Trigonal MoPt2Al4 from first principles

This crystal was built from CrPt2Al4 (R-3m; itself a constructed crystal) by replacing Cr by Mo.

Our DFT code relaxed the cell in r2SCAN, with our DFT code's soft PAW datasets, plane waves to 500 eV, Gaussian smearing of 0.1 eV. A copy was also relaxed with the hybrid HSE06 (our DFT code), PBEsol (our DFT code) and the machine-learned potential MACE-MPA-0.

Computing times, on virtual CPUs of a shared AMD EPYC server
Method | k-points | One run
r2SCAN (our DFT code) | 9×9×9 | 2.3 min on 1 CPU
PBEsol (our DFT code) | 9×9×9 | 79 s on 1 CPU
mBEEF (VASP) | 9×9×9 | not given
r2SCAN (our DFT code, second run) | 9×9×9 | 95 s on 1 CPU
HSE06 (our DFT code) | 9×9×9 | 88 s on 16 CPUs
MACE-MPA-0 | n/a | under 1 s on 1 CPU
PBEsol+DMFT (w2dynamics) | 10×10×10 | not given
One run is the wall time to compute the 14-atom cell from scratch, at fixed geometry with those k-points, plus any analysis of its bands, orbitals and charges, which differs between methods. DMFT's k-points and times are for primitive cells, which can have fewer atoms, and one run covers its bands and all the iterations of its loop.

HSE06 tends to make a metal's bands too wide and its moments too large, so a GGA is often nearer to measurement. The density of states is a broadened average over interpolated bands, and can be 20% or more from the value at the Fermi level itself.

{"space_group": "R-3m (No. 166, hexagonal axes)", "abc_angstrom": [4.272, 4.272, 20.709], "angles": [90, 90, 120], "sites": [["Al", "6c", 0, 0, 0.1289], ["Al", "6c", 0, 0, 0.3832], ["Mo", "3a", 0, 0, 0], ["Pt", "6c", 0, 0, 0.2497]]}

At 0 K, PBEsol finds no imaginary vibration at the zone centre.

Property | Method and value
Formation energy (eV/atom) | r2SCAN gives −0.769, HSE06 gives −0.804, PBEsol gives −0.702, MACE-MPA-0 gives −0.744
Volume per atom (Å³) | r2SCAN gives 15.59, HSE06 gives 15.51, PBEsol gives 15.47, MACE-MPA-0 gives 15.56
Bulk modulus (GPa) | r2SCAN gives 171, PBEsol gives 169, MACE-MPA-0 gives 179
Density of states within 0.4 eV of E_F (states/eV per atom) | r2SCAN gives 0.62, HSE06 gives 0.50, PBEsol gives 0.66
Shear modulus (GPa) | r2SCAN gives 75, PBEsol gives 74, MACE-MPA-0 gives 84
Debye temperature from elasticity (K) | r2SCAN gives 383, PBEsol gives 381, MACE-MPA-0 gives 405

It has no band gap in r2SCAN. It has none in HSE06 either. Dynamical mean-field theory (PBEsol+DMFT in w2dynamics; U = 3.2 eV and J = 0.53 eV on Mo d) describes the paramagnet at 600 K. Such results depend on U and J. The paramagnet is a Fermi liquid. It has a mass enhancement of 1.2 and no large unscreened d moment.